Relaxed surfaces of ScHf3N (Pmn21)

Miller indices refer to the conventional cell with roughly a = 6.5 Å, b = 5.6 Å, c = 5.2 Å. A slab's termination, or an adsorbate's site, needn't be the most stable one. Unless it was free, the lattice is the bulk crystal's, which may come from another functional.

A (010) slab (12 Hf, 4 N and 4 Sc atoms), relaxed in RPBE:
20
Lattice="5.2007 0 0 0 6.5095 0 0 0 24.4367" pbc="T T F"
Sc 2.647 3.255 7.54
Hf 2.552 0 7.581
Hf 5.156 1.616 8.594
Hf 5.156 4.893 8.594
N 1.288 0 9.34
N 3.881 3.255 9.388
Hf 2.556 1.633 10.216
Hf 2.556 4.877 10.216
Sc 0.015 0 11.262
Hf 5.196 3.255 11.253
Hf 2.595 0 13.183
Sc 2.615 3.255 13.174
Hf 5.157 1.622 14.221
Hf 5.157 4.888 14.221
N 1.281 0 15.049
N 3.888 3.255 15.097
Hf 2.556 1.638 15.842
Hf 2.556 4.871 15.842
Sc 0.047 0 16.897
Hf 5.152 3.255 16.855

A (010) slab with H added as an adsorbate (1 H, 24 Hf, 8 N and 8 Sc atoms), relaxed in RPBE with the first 20 atoms held:
41
Lattice="5.2007 6.5095 0 -5.2007 6.5095 0 0 0 24.4367" pbc="T T F"
Sc -2.553 3.255 6.29
Hf -2.649 6.509 6.331
Hf 2.552 6.509 6.331
Sc -2.553 9.764 6.29
Hf -0.044 1.616 7.344
Hf -0.044 4.893 7.344
Hf -0.044 8.126 7.344
Hf -0.044 11.403 7.344
N -1.32 3.255 8.138
N -3.913 6.509 8.09
N 1.288 6.509 8.09
N -1.32 9.764 8.138
Hf -2.645 4.877 8.966
Hf 2.556 4.877 8.966
Hf -2.645 8.142 8.966
Hf 2.556 8.142 8.966
Hf -0.005 3.255 10.003
Sc -5.186 6.509 10.012
Sc 0.015 6.509 10.012
Hf -0.005 9.764 10.003
Sc -2.59 3.265 11.93
Hf 2.599 6.514 11.93
Sc -2.593 9.765 11.923
Hf -2.606 6.509 11.958
Hf -0.047 1.631 12.978
Hf -0.04 4.89 12.958
Hf -0.049 8.135 12.966
Hf -0.04 11.405 12.951
N -1.313 3.274 13.837
N -3.917 6.512 13.823
N 1.28 6.515 13.796
N -1.305 9.755 13.849
Hf 2.562 4.874 14.58
Hf -2.648 8.153 14.598
Hf 2.552 8.154 14.575
Hf -2.647 4.857 14.651
Hf -0.049 3.269 15.603
Sc -5.186 6.502 15.641
Sc 0.055 6.499 15.65
Hf 0.006 9.852 15.582
H 1.199 11.412 16.286

A (010) slab with H added as an adsorbate (1 H, 24 Hf, 8 N and 8 Sc atoms), relaxed in RPBE with the first 20 atoms held:
41
Lattice="5.2007 6.5095 0 -5.2007 6.5095 0 0 0 24.4367" pbc="T T F"
Sc -2.553 3.255 6.29
Hf -2.649 6.509 6.331
Hf 2.552 6.509 6.331
Sc -2.553 9.764 6.29
Hf -0.044 1.616 7.344
Hf -0.044 4.893 7.344
Hf -0.044 8.126 7.344
Hf -0.044 11.403 7.344
N -1.32 3.255 8.138
N -3.913 6.509 8.09
N 1.288 6.509 8.09
N -1.32 9.764 8.138
Hf -2.645 4.877 8.966
Hf 2.556 4.877 8.966
Hf -2.645 8.142 8.966
Hf 2.556 8.142 8.966
Hf -0.005 3.255 10.003
Sc -5.186 6.509 10.012
Sc 0.015 6.509 10.012
Hf -0.005 9.764 10.003
Sc -2.58 3.256 11.925
Hf -2.591 6.509 11.93
Hf 2.601 6.509 11.946
Sc -2.58 9.763 11.925
Hf -0.035 1.635 12.965
Hf -0.037 4.895 12.97
Hf -0.037 8.124 12.97
Hf -0.035 11.384 12.965
N -3.941 6.509 13.721
N 1.296 6.509 13.809
N -1.309 3.275 13.863
N -1.309 9.744 13.863
Hf -2.631 4.901 14.617
Hf 2.569 4.859 14.601
Hf -2.631 8.118 14.617
Hf 2.569 8.16 14.601
Hf -0.035 3.249 15.607
Sc -5.098 6.509 15.618
Hf -0.035 9.77 15.607
Sc 0.133 6.509 15.671
H -2.882 6.509 15.997

A (010) slab with H added as an adsorbate (1 H, 24 Hf, 8 N and 8 Sc atoms), relaxed in RPBE with the first 20 atoms held:
41
Lattice="5.2007 6.5095 0 -5.2007 6.5095 0 0 0 24.4367" pbc="T T F"
Sc -2.553 3.255 6.29
Hf -2.649 6.509 6.331
Hf 2.552 6.509 6.331
Sc -2.553 9.764 6.29
Hf -0.044 1.616 7.344
Hf -0.044 4.893 7.344
Hf -0.044 8.126 7.344
Hf -0.044 11.403 7.344
N -1.32 3.255 8.138
N -3.913 6.509 8.09
N 1.288 6.509 8.09
N -1.32 9.764 8.138
Hf -2.645 4.877 8.966
Hf 2.556 4.877 8.966
Hf -2.645 8.142 8.966
Hf 2.556 8.142 8.966
Hf -0.005 3.255 10.003
Sc -5.186 6.509 10.012
Sc 0.015 6.509 10.012
Hf -0.005 9.764 10.003
Sc -2.589 3.255 11.925
Hf -2.604 6.509 11.922
Hf 2.597 6.51 11.922
Sc -2.576 9.764 11.936
Hf -0.044 1.624 12.954
Hf -0.044 4.885 12.954
Hf -0.052 8.124 12.973
Hf -0.052 11.404 12.973
N -3.908 6.524 13.795
N 1.293 6.495 13.795
N -1.319 3.255 13.852
N -1.288 9.764 13.87
Hf -2.645 4.879 14.583
Hf 2.541 4.862 14.61
Hf 2.556 8.14 14.583
Hf -2.66 8.156 14.61
Hf -0.042 3.255 15.591
Sc -5.161 6.509 15.646
Sc 0.04 6.51 15.646
Hf 0.038 9.764 15.595
H 2.058 3.255 15.888

A (010) slab with N added as an adsorbate (24 Hf, 9 N and 8 Sc atoms), relaxed in RPBE with the first 20 atoms held:
41
Lattice="5.2007 6.5095 0 -5.2007 6.5095 0 0 0 24.4367" pbc="T T F"
Sc -2.553 3.255 6.29
Hf -2.649 6.509 6.331
Hf 2.552 6.509 6.331
Sc -2.553 9.764 6.29
Hf -0.044 1.616 7.344
Hf -0.044 4.893 7.344
Hf -0.044 8.126 7.344
Hf -0.044 11.403 7.344
N -1.32 3.255 8.138
N -3.913 6.509 8.09
N 1.288 6.509 8.09
N -1.32 9.764 8.138
Hf -2.645 4.877 8.966
Hf 2.556 4.877 8.966
Hf -2.645 8.142 8.966
Hf 2.556 8.142 8.966
Hf -0.005 3.255 10.003
Sc -5.186 6.509 10.012
Sc 0.015 6.509 10.012
Hf -0.005 9.764 10.003
Sc 2.596 3.255 11.927
Sc 2.591 9.764 11.92
Hf -2.622 6.51 11.951
Hf 2.579 6.509 11.951
Hf -0.042 1.62 12.959
Hf -0.042 4.889 12.959
Hf -0.057 8.137 12.986
Hf -0.057 11.391 12.986
N -1.298 3.255 13.797
N -3.918 6.484 13.826
N 1.283 6.535 13.826
N -1.361 9.764 13.867
Hf 2.537 4.881 14.592
Hf -2.663 8.138 14.592
Hf -2.64 4.814 14.656
Hf 2.561 8.205 14.656
Sc -0.003 0.048 15.635
Hf -0.02 3.255 15.596
Sc -0.003 6.462 15.635
Hf 0.004 9.764 15.656
N 1.991 9.764 15.99

A (010) slab with N added as an adsorbate (24 Hf, 9 N and 8 Sc atoms), relaxed in RPBE with the first 20 atoms held:
41
Lattice="5.2007 6.5095 0 -5.2007 6.5095 0 0 0 24.4367" pbc="T T F"
Sc -2.553 3.255 6.29
Hf -2.649 6.509 6.331
Hf 2.552 6.509 6.331
Sc -2.553 9.764 6.29
Hf -0.044 1.616 7.344
Hf -0.044 4.893 7.344
Hf -0.044 8.126 7.344
Hf -0.044 11.403 7.344
N -1.32 3.255 8.138
N -3.913 6.509 8.09
N 1.288 6.509 8.09
N -1.32 9.764 8.138
Hf -2.645 4.877 8.966
Hf 2.556 4.877 8.966
Hf -2.645 8.142 8.966
Hf 2.556 8.142 8.966
Hf -0.005 3.255 10.003
Sc -5.186 6.509 10.012
Sc 0.015 6.509 10.012
Hf -0.005 9.764 10.003
Hf -2.603 6.508 11.935
Hf 2.603 6.519 11.916
Sc -2.601 9.76 11.903
Sc -2.577 3.262 11.951
Hf -0.05 11.384 12.913
Hf -0.056 1.597 12.986
Hf -0.042 4.884 12.972
Hf -0.047 8.135 12.96
N -3.906 6.487 13.825
N 1.281 6.525 13.778
N -1.316 9.759 13.836
N -1.295 3.264 13.907
Hf 2.568 4.883 14.549
Hf 2.561 8.139 14.566
Hf -2.646 8.174 14.557
Hf -2.633 4.899 14.735
Hf 0.062 3.278 15.608
Sc -5.134 6.464 15.711
Sc 0.103 6.459 15.657
Hf -0.12 9.757 15.708
N 1.085 11.259 16.197

A (211) slab (30 Hf, 10 N and 10 Sc atoms), relaxed in r2SCAN with the first 20 atoms held:
50
Lattice="7.6277 0 0 -0.7038 9.9612 0 0 0 26.2738" pbc="T T F"
Hf 0.297 3.529 10.891
Hf 3.759 8.52 10.903
Hf 2.44 0.953 10.974
Sc 5.916 5.92 10.985
N 4.648 0.761 11.137
Sc 6.898 0.502 11.356
Hf 4.957 2.951 11.403
Hf 2.75 5.473 11.365
Hf 0.792 7.921 11.39
N 6.461 4.236 12.414
Hf 4.463 0.633 13.348
Sc 2.454 3.025 13.442
Hf 0.297 5.624 13.36
Hf 5.902 8.019 13.431
N 0.482 7.826 13.594
Hf 6.916 2.578 13.822
Hf 4.957 5.025 13.847
Sc 2.732 7.568 13.814
Hf 1.495 0.056 13.86
N 2.999 1.341 14.871
N 6.632 0.161 8.418
Hf 0.438 1.532 8.557
N 0.473 3.689 8.552
Hf 5.946 3.879 8.613
Hf 3.794 6.356 8.599
Sc 1.744 8.722 8.579
Sc 2.757 3.513 8.883
Hf 4.834 0.913 8.975
Hf 0.801 5.819 8.991
Hf 6.219 8.217 9.03
N 2.292 7.139 9.96
Sc 6.615 0.134 15.839
Hf 4.451 2.725 15.833
Hf 0.295 7.694 15.81
Hf 2.416 5.141 15.902
N 4.627 4.934 16.046
Hf 1.473 2.145 16.264
Sc 6.903 4.674 16.31
Hf 4.925 7.134 16.305
Hf 2.744 9.665 16.334
N 6.431 8.441 17.278
Hf 6.626 2.18 18.219
Hf 4.487 4.773 18.178
Hf 0.232 9.842 18.204
Sc 2.399 7.257 18.326
N 1.158 2.081 18.61
Hf 1.425 4.209 18.618
Hf 6.935 6.824 18.639
Hf 4.942 9.277 18.594
Sc 3.373 1.813 18.754

A (010) slab (18 Hf, 6 N and 6 Sc atoms), relaxed in r2SCAN:
30
Lattice="5.1388 0 0 0 6.445 0 0 0 29.9884" pbc="T T F"
Sc 2.619 3.223 7.531
Hf 2.512 0 7.571
Hf 5.093 1.601 8.586
Hf 5.093 4.844 8.586
N 1.273 0 9.312
N 3.831 3.223 9.365
Hf 2.524 1.618 10.182
Hf 2.524 4.827 10.182
Sc 0.025 0 11.218
Hf 5.125 3.223 11.222
Hf 2.576 0 13.134
Sc 2.576 3.223 13.147
Hf 5.096 1.62 14.159
Hf 5.096 4.825 14.159
N 1.275 0 14.938
N 3.844 3.223 15.05
Hf 2.526 1.602 15.83
Hf 2.526 4.843 15.83
Sc 0.007 0 16.842
Hf 0.007 3.223 16.855
Hf 2.555 0 18.767
Sc 2.594 3.223 18.77
Hf 5.093 1.604 19.806
Hf 5.093 4.841 19.806
N 1.262 0 20.623
N 3.842 3.223 20.676
Hf 2.524 1.621 21.403
Hf 2.524 4.824 21.403
Hf 5.081 3.223 22.417
Sc 0.05 0 22.458

A (021) slab (30 Hf, 10 N and 10 Sc atoms), relaxed in r2SCAN with the first 20 atoms held:
50
Lattice="6.445 0 0 0 11.7219 0 0 0 26.3068" pbc="T T F"
N 0 11.507 11.393
Sc 0 9.488 12.442
Hf 1.62 3.512 12.547
Hf 4.825 3.512 12.547
Hf 3.223 9.475 12.46
N 3.223 1.984 12.726
Hf 1.603 0.455 12.778
Hf 4.842 0.455 12.778
Hf 0 6.298 12.91
Sc 3.223 6.29 12.931
N 0 4.29 13.864
Sc 0 2.272 14.914
Hf 3.223 2.259 14.931
Hf 1.62 8.018 15.018
Hf 4.825 8.018 15.018
Hf 1.603 4.961 15.249
Hf 4.842 4.961 15.249
N 3.223 6.49 15.197
Hf 0 10.803 15.381
Sc 3.223 10.795 15.402
Sc 0 0.498 7.471
N 3.223 4.717 7.646
Hf 3.223 0.551 7.726
Hf 1.598 6.196 7.714
Hf 4.847 6.196 7.714
Hf 1.694 3.146 8.024
Hf 4.751 3.146 8.024
Hf 0 8.936 8.041
Sc 3.223 8.993 8.028
N 0 6.953 8.971
Sc 0 4.945 9.984
Hf 3.223 4.966 10.027
Hf 1.631 10.745 10.033
Hf 4.814 10.745 10.033
Hf 1.614 7.659 10.329
Hf 4.831 7.659 10.329
N 3.223 9.201 10.253
Hf 0 1.759 10.384
Sc 3.223 1.814 10.484
N 0 8.799 16.345
Hf 3.223 6.778 17.327
Hf 1.667 0.801 17.4
Hf 4.778 0.801 17.4
Sc 0 6.851 17.395
Sc 3.223 3.565 17.675
Hf 1.62 9.482 17.656
Hf 4.825 9.482 17.656
Hf 0 3.724 17.822
N 3.223 10.952 17.761
N 0 1.797 18.103

A (001) slab (18 Hf, 6 N and 6 Sc atoms), relaxed in r2SCAN with the first 10 atoms held:
30
Lattice="5.637 0 0 0 6.445 0 0 0 29.1512" pbc="T T F"
N 2.763 0 12.639
Hf 0.961 0 13.94
Hf 3.655 1.603 13.892
Sc 0.983 3.223 13.943
Hf 3.655 4.842 13.892
N 2.874 3.223 15.208
Sc 4.654 0 16.512
Hf 1.982 1.62 16.462
Hf 4.676 3.223 16.509
Hf 1.982 4.825 16.462
N 2.703 0 7.86
Hf 3.625 1.603 8.722
Hf 3.625 4.842 8.722
Sc 1.025 3.223 8.824
Hf 0.957 0 8.87
N 2.861 3.223 10.065
Hf 1.98 1.603 11.31
Hf 4.663 3.223 11.318
Hf 1.98 4.842 11.31
Sc 4.656 0 11.365
N 2.752 0 17.79
Hf 0.964 0 19.144
Hf 3.659 1.591 19.053
Sc 0.96 3.223 19.088
Hf 3.659 4.854 19.053
N 2.862 3.223 20.305
Sc 4.706 0 21.616
Hf 1.937 1.706 21.556
Hf 4.655 3.223 21.556
Hf 1.937 4.739 21.556

A (211) slab (30 Hf, 10 N and 10 Sc atoms), relaxed in r2SCAN with the first 20 atoms held:
50
Lattice="7.6277 0 0 -0.7038 9.9612 0 0 0 26.3519" pbc="T T F"
N 2.295 7.132 11.481
Hf 0.297 3.529 12.414
Hf 3.759 8.52 12.427
Hf 2.44 0.953 12.497
Sc 5.916 5.92 12.509
N 4.648 0.761 12.661
Sc 6.898 0.502 12.88
Hf 4.957 2.951 12.926
Hf 2.75 5.473 12.888
Hf 0.792 7.921 12.913
N 6.461 4.236 13.938
Hf 4.463 0.633 14.871
Hf 0.297 5.624 14.884
Sc 2.454 3.025 14.966
Hf 5.902 8.019 14.955
N 0.482 7.826 15.118
Hf 6.916 2.578 15.345
Sc 2.732 7.568 15.337
Hf 1.495 0.056 15.383
Hf 4.957 5.025 15.371
Sc 5.917 1.664 7.583
Hf 3.759 4.315 7.69
N 3.91 6.495 7.677
Hf 1.78 6.687 7.658
Hf -0.356 9.237 7.686
Sc 6.148 6.318 7.941
Hf 2.792 1.279 8.124
Hf 0.835 3.739 8.094
Hf 4.271 8.687 8.058
N 6.462 0.058 9.012
Hf 0.309 1.444 9.968
Hf 5.884 3.84 9.975
Hf 3.776 6.418 10.015
Sc 1.745 8.804 10.028
N 0.492 3.664 10.213
Hf 4.958 0.853 10.438
Hf 6.23 8.343 10.423
Sc 2.741 3.386 10.464
Hf 0.801 5.851 10.452
N 2.986 1.372 16.359
Hf 4.426 2.76 17.299
Hf 2.436 5.012 17.306
Hf 0.487 7.627 17.283
Sc 6.614 0.254 17.431
Hf 1.484 2.21 17.69
N 4.615 4.914 17.739
Hf 4.684 7.066 17.699
Hf 2.73 9.774 17.733
Sc 6.85 4.663 17.769
N 6.267 8.248 17.787

A (212) slab (36 Hf, 12 N and 12 Sc atoms), relaxed in r2SCAN with the first 20 atoms held:
60
Lattice="8.2429 0 0 -3.2036 11.9685 0 0 0 25.1222" pbc="T T F"
Hf 5.722 0.231 11.29
Hf 7.005 3.092 11.292
Sc -0.003 6.237 11.285
Hf 1.295 9.08 11.302
N 3.33 8.246 11.619
N -0.792 8.35 11.582
Hf 2.884 1.516 11.853
Sc 4.118 4.385 11.945
Hf 5.416 7.504 11.863
Hf -1.603 10.389 11.935
Sc -0.003 0.928 13.177
Hf 1.295 3.77 13.194
Hf 2.519 6.89 13.182
Hf 3.802 9.751 13.184
N 3.33 2.936 13.511
N -0.792 3.04 13.474
Hf -0.32 8.175 13.746
Hf 5.416 2.194 13.756
Hf 6.64 5.079 13.827
Sc 0.915 11.043 13.837
Sc 3.11 4.993 7.593
Hf 4.587 7.683 7.64
Hf 2.104 1.708 7.708
N 2.36 7.034 7.679
Hf -2.53 10.796 7.724
N -1.744 6.856 7.987
Hf 0.288 6.255 8.072
Hf 6.113 0.094 8.191
Sc 7.354 2.98 8.167
Hf 1.661 8.979 8.181
Hf 4.501 2.423 9.443
Hf -1.216 8.479 9.405
Sc 0.042 11.516 9.414
Hf 5.712 5.509 9.455
N 6.558 1.589 9.66
N 2.433 1.656 9.74
Hf 1.586 3.745 9.942
Hf 0.388 0.807 9.963
Hf 2.914 6.829 9.986
Sc 4.097 9.688 10.027
Hf 3.795 4.442 15.067
Sc 5.055 7.565 15.097
Hf -1.943 10.479 15.093
Hf 2.53 1.613 15.165
N 4.236 9.69 15.311
N 0.105 9.631 15.43
Hf -0.338 2.826 15.626
Hf 2.2 8.841 15.626
Sc 0.927 5.782 15.677
Hf 3.395 11.751 15.7
Hf -0.744 8.31 16.894
Hf 0.606 11.117 16.882
Sc 5 2.327 17.012
Hf 6.447 5.093 16.994
N 0.144 4.277 17.152
N 4.354 4.407 17.407
Hf 3.545 6.331 17.408
Hf 4.563 9.514 17.352
Sc 0.907 0.465 17.475
Hf 2.112 3.664 17.452

A (011) slab (18 Hf, 6 N and 6 Sc atoms), relaxed in r2SCAN with the first 10 atoms held:
30
Lattice="6.445 0 0 0 7.6277 0 0 0 25.1466" pbc="T T F"
Hf 0 5.188 11.298
Sc 3.223 5.173 11.315
N 0 2.98 11.55
Sc 0 0.73 11.889
Hf 3.223 0.711 11.901
Hf 1.603 3.165 13.077
Hf 4.842 3.165 13.077
N 3.223 4.629 13.524
Hf 1.62 6.132 13.849
Hf 4.825 6.132 13.849
Hf 0 1.544 7.646
Sc 3.223 1.609 7.648
Sc 0 5.044 7.895
N 0 7.159 7.945
Hf 3.223 4.778 8.261
Hf 1.643 7.245 9.352
Hf 4.803 7.245 9.352
N 3.223 1.134 9.757
Hf 1.628 2.661 10.013
Hf 4.817 2.661 10.013
Sc 3.223 1.052 15.036
Hf 0 1.087 15.152
N 0 6.46 15.384
Sc 0 4.182 15.699
Hf 3.223 4.154 15.694
Hf 1.618 6.678 16.835
Hf 4.827 6.678 16.835
N 3.223 0.465 17.38
Hf 1.708 2.023 17.445
Hf 4.737 2.023 17.445

A (121) slab (30 Hf, 10 N and 10 Sc atoms), relaxed in r2SCAN with the first 17 atoms held:
50
Lattice="8.2429 0 0 1.8357 9.8158 0 0 0 26.1001" pbc="T T F"
Sc 9.158 5.965 10.981
Hf 3.802 4.533 11.196
Hf 5.416 1.935 11.418
Sc 8.24 0.568 11.678
Hf 3.436 7.62 12.115
Hf 6.334 6.186 12.355
Hf 7.923 3.572 12.565
Hf 2.519 2.198 12.848
N 4.247 5.753 13.006
N 8.369 5.689 13.096
Sc 5.954 9.254 13.288
Hf 8.841 7.822 13.503
Hf 2.213 5.225 13.725
Sc 5.036 3.857 13.985
Hf 6.64 1.094 14.422
Hf 3.131 9.475 14.663
Hf 4.719 6.861 14.873
Hf 1.703 1.047 7.684
Hf 6.266 9.403 7.904
Hf 7.908 6.844 8.156
N 4.153 9.001 8.35
Hf 2.223 5.302 8.431
N 8.341 8.908 8.418
Sc 4.102 2.623 8.708
Hf 7.05 1.146 8.937
Hf 2.166 8.398 9.082
Sc 4.956 7.092 9.26
Hf 6.674 4.328 9.828
Hf 1.324 2.908 10.085
Hf 2.878 0.272 10.335
Hf 7.488 8.703 10.601
N 7.461 2.463 10.652
N 3.352 2.388 10.807
Hf 7.559 5.482 15.168
N 5.153 9.009 15.37
N 9.288 9.02 15.372
Sc 0.965 2.731 15.466
Hf 3.835 1.318 15.722
Hf 7.215 8.504 16.006
Sc 1.836 7.148 16.328
Hf 3.477 4.322 16.738
Hf 6.378 2.994 16.935
Hf 7.936 0.437 17.123
Hf 4.41 8.895 17.395
N 4.335 2.54 17.64
N 8.428 2.471 17.685
Sc 6.151 6.144 17.778
Hf 8.874 4.519 17.871
Hf 2.256 2.013 18.165
Sc 4.968 0.659 18.467

A (111) slab (24 Hf, 8 N and 8 Sc atoms), relaxed in r2SCAN with the first 15 atoms held:
40
Lattice="7.6277 0 0 3.462 7.4806 0 0 0 27.8124" pbc="T T F"
Hf 4.957 2.663 12.141
Hf 2.44 0.635 12.393
N 4.648 0.506 12.61
N 6.461 4.209 12.675
Sc 6.898 0.334 12.902
Hf 7.925 5.831 13.112
Hf 4.957 5.425 13.769
Sc 2.454 3.402 14.044
Hf 6.916 3.105 14.549
Hf 4.463 1.112 14.74
Hf 1.495 0.735 15.413
Hf 10.068 6.187 15.665
N 2.999 2.281 15.946
N 4.648 6.059 15.882
Sc 6.898 5.887 16.174
Sc 9.457 7.15 7.606
Hf 6.258 6.721 8.198
Hf 3.812 4.931 8.407
Hf 8.422 4.605 8.942
Hf 5.956 2.564 9.179
N 8.075 2.452 9.318
N 9.952 6.127 9.423
Sc 2.687 2.256 9.529
Hf 0.341 0.293 9.815
Hf 8.428 7.367 10.471
Sc 5.892 5.307 10.802
Hf 2.763 5.014 11.296
Hf 7.943 3.046 11.518
Hf 4.468 3.903 16.394
Hf 9.13 3.505 17.008
Sc 6.596 1.477 17.216
Hf 3.456 1.192 17.853
Hf 4.43 6.639 18.007
Hf 9.113 6.32 18.613
Hf 6.642 4.17 18.854
N 7.18 0.354 19.215
N 8.798 4.212 19.224
Sc 3.384 3.944 19.413
Hf 8.558 2.016 19.523
Hf 5.642 1.529 20.032

A (312) slab (42 Hf, 14 N and 14 Sc atoms), relaxed in r2SCAN with the first 27 atoms held:
70
Lattice="9.986 0 0 3.7196 11.8183 0 0 0 26.1932" pbc="T T F"
Sc 0.553 0.766 11.175
Hf 8.772 3.37 11.265
N 0.969 2.989 11.424
Hf 3.132 2.481 11.587
Hf 11.302 5.164 11.719
Hf 5.804 4.468 11.97
Hf 4.037 7.095 12.044
N 4.308 0.715 12.246
Hf 8.383 6.206 12.366
Sc 6.564 8.87 12.518
Sc 11.076 8.209 12.757
Hf 9.309 10.813 12.847
N 11.492 10.431 13.006
Hf 3.67 9.924 13.169
Hf 8.12 0.788 13.301
Hf 2.622 0.093 13.552
Hf 10.841 2.719 13.626
N 4.846 8.158 13.828
Hf 5.201 1.83 13.947
Sc 3.382 4.494 14.1
Sc 7.894 3.833 14.339
Hf 6.127 6.437 14.429
N 8.31 6.056 14.587
Hf 10.474 5.548 14.751
Hf 8.658 8.231 14.883
Hf 3.159 7.535 15.134
Hf 11.378 10.161 15.208
Sc 12.283 10.111 7.901
Sc 7.067 9.575 8.068
N 7.421 11.721 8.126
Hf 1.539 0.143 8.2
N 10.224 1.643 8.378
Hf 9.544 11.225 8.583
Hf 4 1.982 8.657
Hf 8.309 1.327 8.932
Hf 6.592 3.95 9.057
N 10.661 9.424 9.069
Hf 1.098 3.239 9.265
Sc 9.103 5.817 9.378
Sc 3.769 5.119 9.572
N 4.104 7.342 9.822
Hf 11.978 7.763 9.752
Hf 6.241 6.841 10.02
Hf 4.514 9.529 10.059
Hf 9.007 8.814 10.389
Hf 7.268 11.399 10.513
N 7.488 5.104 10.647
Hf 11.645 10.568 10.816
Sc 6.003 1.449 10.966
N 1.674 3.792 15.442
Hf 5.723 9.303 15.488
Sc 0.173 0.156 15.629
Sc 8.401 11.256 15.939
Hf 2.968 2.068 15.989
N 5.158 1.698 16.159
Hf 7.304 1.191 16.299
Hf 5.463 3.92 16.341
Hf 9.95 3.095 16.605
Hf 8.132 5.78 16.724
N 12.187 11.235 16.931
Hf 2.62 4.878 17.007
Sc 10.764 7.593 17.239
Sc 5.248 6.961 17.523
Hf 3.511 9.592 17.546
Hf 7.78 8.711 17.767
Hf 5.932 11.305 17.843
N 5.69 9.138 17.86
Hf 4.957 1.434 18.175
Hf 10.484 10.605 18.179
Hf 9.262 0.571 18.479

A (321) slab (42 Hf, 14 N and 14 Sc atoms), relaxed in r2SCAN with the first 27 atoms held:
70
Lattice="9.986 0 0 -2.1068 11.531 0 0 0 26.9738" pbc="T T F"
Sc 0.553 0.586 11.367
Hf -1.328 8.915 11.674
Hf 5.739 10.13 11.835
Hf 6.127 7.093 11.999
Hf 3.159 8.384 12.19
N 8.31 6.811 12.3
N 4.308 0.98 12.364
Sc 3.382 5.187 12.499
Hf 0.488 6.415 12.658
Hf 0.855 3.374 12.797
Sc 7.894 4.683 12.989
Hf 8.12 1.481 13.295
Hf 5.201 2.696 13.456
Hf 3.483 11.19 13.62
Hf 2.622 0.95 13.811
N 5.666 10.908 13.922
N 1.664 5.077 13.985
Sc 0.738 9.284 14.12
Hf 7.829 10.512 14.279
Hf 8.196 7.471 14.419
Sc 5.25 8.78 14.61
Hf 5.476 5.578 14.917
Hf 2.557 6.793 15.077
Hf 2.945 3.756 15.242
Hf -0.023 5.047 15.432
N 5.128 3.474 15.543
N -0.981 9.174 15.607
Hf 4.03 0.686 8.632
Hf 1.343 2.163 8.626
Hf 8.137 0.034 8.998
N 0.047 0.681 9.043
N 1.446 10.191 8.991
Hf -0.67 10.566 8.965
Sc 6.463 8.556 9.276
Hf 3.591 9.738 9.495
Hf 3.919 6.746 9.713
Sc 1.12 8.06 9.722
N 7.545 4.385 10.086
Hf 1.365 4.895 10.166
Hf 8.44 6.179 10.232
Hf 8.801 2.871 10.364
N 1.046 2.747 10.618
Hf 5.604 4.27 10.551
N 4.844 8.401 10.747
Sc 6.007 1.091 10.919
Hf 3.181 2.311 11.059
Hf 1.377 10.791 11.282
Sc 0.218 1.835 15.677
Hf 7.31 3.096 15.891
Hf 7.667 0.03 16.036
Sc 4.725 1.326 16.271
Hf 2.869 9.676 16.543
Hf -0.059 10.895 16.628
Hf 0.271 7.848 16.83
Hf 7.344 9.169 17.027
N 8.507 1.742 17.167
N 2.464 7.539 17.214
Sc 7.654 5.986 17.413
Hf 4.645 7.231 17.386
Hf 4.972 4.038 17.605
Sc 2.034 5.426 17.868
Hf 2.261 2.146 18.032
Hf -0.54 3.4 18.159
Hf 9.817 0.454 18.394
Hf 6.858 1.618 18.582
N 1.981 0.105 18.871
Sc 4.989 10.056 18.907
Hf 1.985 11.25 18.992
Hf 2.458 8.324 19.174
Sc -0.564 9.543 19.361

A (110) slab (18 Hf, 6 N and 6 Sc atoms), relaxed in r2SCAN with the first 10 atoms held:
30
Lattice="5.1388 0 0 0 8.5623 0 0 0 27.251" pbc="T T F"
Hf 5.093 4.937 11.743
Sc 2.574 3.073 12.047
Sc 0.005 7.915 12.688
Hf 2.524 6.051 12.992
N 3.84 4.318 13.47
Hf 5.093 2.524 13.854
Hf 2.571 0.633 14.152
Hf 0.002 5.504 14.826
Hf 2.524 3.613 15.124
N 1.27 1.819 15.508
Hf 5.046 1.231 7.575
Sc 2.585 7.764 7.859
Sc 5.081 4.363 8.39
Hf 2.496 2.319 8.814
N 3.826 0.572 9.142
Hf 5.111 7.353 9.651
Hf 2.533 5.467 9.958
Hf 5.118 1.87 10.518
Hf 2.537 8.472 10.871
N 1.273 6.693 11.298
Hf 5.103 0.069 15.966
Sc 2.571 6.715 16.414
Sc 0.052 3.078 16.891
Hf 2.536 1.211 17.184
N 3.894 8.04 17.812
Hf 0.066 6.234 18.07
Hf 2.655 3.957 18.459
N 2.028 5.884 18.666
Hf 0.054 0.893 18.913
Hf 2.696 7.595 19.446
